Relaxed point defects in ReW4 (I4/m)

Each is one defect in a periodic cell, named by the atoms that it adds and removes. Nearby atoms may have rearranged, and its site needn't be the most stable one. Unless it was free, the lattice is the bulk crystal's, which may come from another functional.

Cu in place of one W atom (CuRe12W47), relaxed in r2SCAN:
60
Lattice="-7.0513 7.0513 0 7.0513 0 9.461 14.1026 14.1026 18.922" pbc="T T T"
W -0.716 2.114 1.576
W 1.409 2.811 3.107
W -1.412 4.24 3.159
Re 3.528 3.525 4.74
W 0.716 4.935 4.73
W -2.117 6.336 4.729
W 4.242 1.409 6.31
W 2.807 5.647 6.311
Re -0.005 7.046 6.301
Re 3.525 3.532 7.887
W 4.932 6.337 7.888
W 2.115 7.758 7.884
W -0.716 9.165 7.885
W 5.678 4.225 9.461
W 2.816 5.642 9.461
Re 0.018 7.082 9.461
Re 7.042 7.059 9.461
W 4.195 8.494 9.461
Cu 1.428 9.882 9.461
W 7.764 4.941 11.041
W 4.932 6.337 11.034
W 2.115 7.758 11.038
W 6.34 9.161 11.038
Re 3.546 10.585 11.055
Re 7.05 7.046 12.609
W 4.238 8.458 12.617
W 8.458 9.859 12.621
W 5.633 11.288 12.608
W 2.807 12.696 12.619
W 9.168 7.767 14.19
W 6.339 9.17 14.196
W 7.768 11.986 14.192
W 4.935 13.387 14.193
W 11.29 8.458 15.766
W 8.461 9.863 15.815
W 5.639 11.291 15.763
W 9.858 12.696 15.764
Re 7.05 14.098 15.774
Re 10.598 10.585 17.328
W 7.764 11.992 17.342
W 11.987 13.389 17.344
W 9.175 14.814 17.349
W 6.34 16.212 17.345
W 12.697 11.302 18.922
W 9.843 12.648 18.922
W 11.289 15.504 18.922
W 8.458 16.912 18.922
W 14.816 11.981 20.499
W 11.987 13.389 20.5
W 9.175 14.814 20.495
Re 10.576 17.634 20.496
Re 14.097 14.097 22.082
W 11.294 15.512 22.073
W 9.858 19.75 22.072
W 13.39 16.221 23.648
Re 10.58 17.627 23.643
W 16.219 14.818 23.654
W 15.51 16.91 25.223
W 12.684 18.34 25.236
W 14.816 19.033 26.806

Cu in place of one Re atom (CuRe11W48), relaxed in r2SCAN:
60
Lattice="-7.0513 7.0513 0 7.0513 0 9.461 14.1026 14.1026 18.922" pbc="T T T"
W -0.704 2.118 1.588
W -1.403 4.238 3.148
W 1.417 2.816 3.161
W 0.718 4.934 4.725
W -2.116 6.34 4.725
W 4.242 1.415 6.303
W 2.818 5.641 6.303
Re 0.004 7.054 6.317
Re 3.53 3.528 7.89
W 4.94 6.333 7.889
W 2.12 7.762 7.876
W -0.704 9.169 7.876
W 5.643 4.243 9.463
W 2.785 5.661 9.463
Cu 0.004 7.054 9.462
W 4.245 8.466 9.463
W 1.396 9.835 9.463
W 7.777 4.939 11.036
W 4.94 6.333 11.036
W 2.12 7.762 11.049
W 6.334 9.169 11.036
Re 3.53 10.579 11.035
Re 7.055 7.054 12.613
W 4.24 8.461 12.609
W 8.463 9.869 12.609
W 5.643 11.291 12.622
W 2.82 12.698 12.609
W 9.175 7.768 14.186
W 6.341 9.173 14.186
Re 3.53 10.579 14.193
W 7.77 11.985 14.2
W 4.936 13.391 14.2
W 11.291 8.461 15.777
W 8.468 9.867 15.764
W 5.648 11.289 15.777
W 9.871 12.698 15.777
Re 7.056 14.105 15.773
W 7.777 11.99 17.35
W 11.991 13.396 17.337
W 9.171 14.826 17.35
W 6.334 16.22 17.35
Re 10.581 10.579 17.351
W 12.714 11.324 18.924
W 9.866 12.693 18.924
Re 7.055 14.105 18.924
W 11.326 15.497 18.924
W 8.468 16.916 18.923
W 14.815 11.989 20.51
W 11.991 13.397 20.51
W 9.171 14.826 20.497
Re 10.581 17.631 20.496
Re 14.107 14.105 22.069
W 11.293 15.518 22.083
W 9.869 19.743 22.083
W 16.226 14.819 23.661
W 13.393 16.225 23.661
Re 10.581 17.631 23.654
W 15.514 16.921 25.238
W 12.694 18.343 25.225
W 14.815 19.041 26.798
